Relaxed structures: Im-3m K(100) on Pnna GeAsSe(001)

2 cells of K(100) on 1 of GeAsSe(001), with [001] along [100]; the film is strained by −4.0% and −4.0% in the plane and +7.6% along its normal. The learned potential PET-MAD placed the film on the substrate, for up to three pairs of terminations. DFT then relaxed up to 6 Å on each side of the interface, with the rest of the substrate held and the rest of the film rigid, and the same atoms of each slab alone.

The interface (As16Ge16K10Se16), relaxed in r2SCAN+rVV10:
58
Lattice="5.0911 0 0 0 10.1889 0 0 0 48" pbc="T T F"
Se 4.739 1.583 6.605
Se 2.9 8.609 6.603
As 2.148 4.232 6.88
As 0.402 5.965 6.879
Ge 3.823 0 8.087
Ge 1.03 2.556 8.279
Ge 1.521 7.64 8.281
Ge 3.821 5.096 8.483
As 2.145 0.879 9.679
As 0.406 9.315 9.685
Se 4.718 3.491 9.959
Se 2.925 6.698 9.958
Se 2.181 3.502 12.582
Se 0.365 6.687 12.582
As 4.691 0.873 12.817
As 2.945 9.316 12.817
Ge 1.273 5.094 14.068
Ge 3.595 2.547 14.243
Ge 4.041 7.642 14.243
Ge 1.273 0 14.419
As 4.691 4.222 15.669
As 2.945 5.967 15.669
Se 2.181 1.592 15.904
Se 0.365 8.597 15.904
Se 4.726 1.592 18.503
Se 2.91 8.597 18.503
As 2.146 4.222 18.738
As 0.4 5.967 18.738
Ge 3.818 0 19.989
Ge 1.05 2.547 20.165
Ge 1.496 7.642 20.165
Ge 3.818 5.094 20.34
As 2.146 0.873 21.591
As 0.4 9.316 21.591
Se 4.726 3.502 21.826
Se 2.91 6.687 21.826
Se 2.194 3.567 24.388
As 4.678 0.814 24.557
Se 0.367 6.757 24.561
As 2.933 9.312 24.573
Ge 3.636 2.563 25.973
Ge 1.269 5.082 25.968
Ge 3.927 7.65 26.159
Ge 1.256 10.159 26.176
As 4.672 4.189 27.559
As 2.941 5.864 27.629
Se 2.158 1.651 27.667
Se 0.251 8.697 27.848
K 4.716 1.221 29.608
K 0.482 6.28 29.998
K 2.635 3.678 32.889
K 2.623 8.905 32.884
K 0.077 1.196 35.726
K 0.077 6.291 35.726
K 2.629 3.738 38.523
K 2.629 8.833 38.523
K 0.098 1.191 41.441
K 0.098 6.285 41.441

The strained slab of Im-3m K(100) alone (K10), relaxed in r2SCAN+rVV10:
10
Lattice="5.0911 0 0 0 10.1889 0 0 0 25.6" pbc="T T F"
K 0.094 1.19 7.08
K 0.094 6.278 7.103
K 2.618 3.721 10.011
K 2.626 8.841 10.007
K 0.069 1.193 12.805
K 0.069 6.287 12.805
K 2.62 3.735 15.602
K 2.62 8.829 15.602
K 0.089 1.187 18.52
K 0.089 6.282 18.52
